Relaxed crystal structures

NSF3 (Pnma), relaxed in r2SCAN+D4:
{"group": "Pnma", "cell": {"a": 7.099, "b": 6.08, "c": 6.847}, "sites": [["N", "4c", 0.0213, 0.25, 0.1436], ["S", "4c", 0.1634, 0.25, -0.0013], ["F", "4c", 0.1148, 0.25, 0.7766], ["F", "8d", 0.1891, 0.5626, 0.4807]]}

(S2N2)(SF2)2 (P-1), relaxed in r2SCAN+D4:
{"group": "P-1", "cell": {"a": 3.784, "b": 6.119, "c": 10.315, "alpha": 86.67, "beta": 78.56, "gamma": 46.74}, "sites": [["N", "2i", -0.3204, 0.2336, 0.0622], ["S", "2i", 0.0677, 0.1136, -0.0836], ["S", "2i", -0.0656, 0.2596, 0.3148], ["F", "2i", 0.0587, 0.2349, 0.4575], ["F", "2i", -0.3336, 0.6037, 0.3021]]}

(S2N2)(SF2)2 (C2/m), relaxed in r2SCAN+D4:
{"group": "C2/m", "cell": {"a": 7.313, "b": 6.129, "c": 10.436, "beta": 121.09}, "sites": [["N", "4i", 0.0102, 0, -0.1064], ["S", "4i", 0.1876, 0, 0.0743], ["S", "4i", 0.1176, 0, -0.2949], ["F", "4i", 0.2301, 0, -0.3955], ["F", "4i", 0.3443, 0, -0.1374]]}

(S2N2)(SF2)2 (I-4), relaxed in r2SCAN+D4:
{"group": "I-4", "cell": {"a": 10.409, "c": 6.183}, "sites": [["N", "8g", 0.1683, 0.0466, 0.0007], ["S", "8g", 0.0629, 0.1119, 0.1596], ["S", "8g", 0.407, 0.131, 0.0048], ["F", "8g", 0.5487, 0.1951, 0.0194], ["F", "8g", 0.3353, 0.2471, 0.1253]]}

(S2N2)(SF2)2 (I-4), relaxed in PBE+D3:
{"group": "I-4", "cell": {"a": 10.546, "c": 6.468}, "sites": [["N", "8g", 0.1656, 0.0531, 0.0009], ["S", "8g", 0.058, 0.114, 0.1537], ["S", "8g", 0.3978, 0.1315, 0.0064], ["F", "8g", 0.5433, 0.1876, 0.0108], ["F", "8g", 0.3345, 0.2511, 0.1257]]}

SF2 (P21), relaxed in r2SCAN+D4:
{"group": "P2_1", "cell": {"a": 6.041, "b": 3.547, "c": 4.638, "beta": 105.86}, "sites": [["S", "2a", 0.1655, 0, 0.0654], ["F", "2a", 0.3932, -0.2639, 0.2108], ["F", "2a", 0.1516, 0.109, 0.3964]]}

N2S5F2 (P1), relaxed in r2SCAN+rVV10:
{"group": "P1", "cell": {"a": 7.059, "b": 7.106, "c": 4.615, "alpha": 78.68, "beta": 51.58, "gamma": 96.44}, "sites": [["S", "1a", 0, 0, 0], ["N", "1a", 0.1823, -0.0906, 0.0412], ["N", "1a", -0.2109, -0.1524, 0.0615], ["S", "1a", 0.2606, -0.2949, -0.0678], ["S", "1a", -0.2466, -0.3824, 0.0617], ["S", "1a", -0.0806, -0.5151, 0.2567], ["S", "1a", 0.4182, 0.0617, 0.1277], ["F", "1a", 0.3285, 0.2538, 0.0537], ["F", "1a", 0.5899, 0.1991, 0.1938]]}

(SF2)(N3S3F3) (P1), relaxed in r2SCAN+rVV10:
{"group": "P1", "cell": {"a": 6.528, "b": 6.487, "c": 4.719, "alpha": 104.09, "beta": 100.96, "gamma": 91.7}, "sites": [["N", "1a", 0.1667, 0.1264, 0.1102], ["N", "1a", -0.2467, 0.0963, -0.0224], ["N", "1a", -0.0424, -0.2414, -0.2109], ["S", "1a", -0.0405, 0.2266, 0.1959], ["S", "1a", -0.2631, -0.1555, -0.1712], ["S", "1a", 0.179, -0.1228, -0.0315], ["F", "1a", -0.0507, 0.1476, 0.4968], ["F", "1a", -0.3079, -0.2444, 0.1112], ["F", "1a", 0.2136, -0.2148, 0.2666], ["S", "1a", 0.4585, 0.3037, -0.1667], ["F", "1a", 0.6084, 0.376, 0.6313], ["F", "1a", 0.2715, 0.4491, -0.2728]]}

(SF2)(N3S3F3) (P1), relaxed in r2SCAN+D4:
{"group": "P1", "cell": {"a": 6.593, "b": 6.55, "c": 4.76, "alpha": 103.9, "beta": 100.68, "gamma": 91.61}, "sites": [["N", "1a", 0.1645, 0.125, 0.109], ["N", "1a", -0.2444, 0.0963, -0.0204], ["N", "1a", -0.0414, -0.2379, -0.2066], ["S", "1a", -0.0407, 0.2249, 0.1932], ["S", "1a", -0.2599, -0.1524, -0.1672], ["S", "1a", 0.177, -0.1215, -0.03], ["F", "1a", -0.0512, 0.1497, 0.4942], ["F", "1a", -0.306, -0.2421, 0.1111], ["F", "1a", 0.2107, -0.2124, 0.2657], ["S", "1a", 0.4576, 0.3055, -0.1646], ["F", "1a", 0.6066, 0.3782, 0.6366], ["F", "1a", 0.2714, 0.4477, -0.268]]}

(SF2)(N3S3F3) (P1), relaxed in r2SCAN+rVV10:
{"group": "P1", "cell": {"a": 6.329, "b": 7.261, "c": 4.815, "alpha": 87.8, "beta": 79.23, "gamma": 65.1}, "sites": [["N", "1a", 0.1492, 0.1073, 0.019], ["N", "1a", -0.2969, 0.1548, 0.1453], ["N", "1a", 0.0407, -0.1918, -0.1029], ["S", "1a", -0.11, 0.2358, 0.2014], ["S", "1a", 0.2481, -0.1251, -0.0901], ["S", "1a", -0.2247, -0.0789, 0.0618], ["F", "1a", -0.0661, 0.1515, 0.5156], ["F", "1a", 0.3498, -0.2435, 0.187], ["F", "1a", -0.2103, -0.1791, 0.3719], ["S", "1a", 0.3551, 0.324, -0.1966], ["F", "1a", 0.177, 0.3884, -0.4187], ["F", "1a", 0.4908, 0.4654, -0.3301]]}

(SF2)(N3S3F3) (P1), relaxed in r2SCAN+D4:
{"group": "P1", "cell": {"a": 6.39, "b": 7.347, "c": 4.856, "alpha": 87.79, "beta": 79.23, "gamma": 65.07}, "sites": [["N", "1a", 0.1474, 0.1064, 0.0192], ["N", "1a", -0.2942, 0.153, 0.1457], ["N", "1a", 0.0403, -0.1898, -0.0991], ["S", "1a", -0.1091, 0.2333, 0.2], ["S", "1a", 0.2454, -0.1235, -0.0875], ["S", "1a", -0.2229, -0.0778, 0.0634], ["F", "1a", -0.066, 0.1522, 0.5126], ["F", "1a", 0.3472, -0.2397, 0.1869], ["F", "1a", -0.2095, -0.1767, 0.3708], ["S", "1a", 0.3547, 0.324, -0.1941], ["F", "1a", 0.1785, 0.3874, -0.4143], ["F", "1a", 0.4889, 0.4636, -0.3241]]}
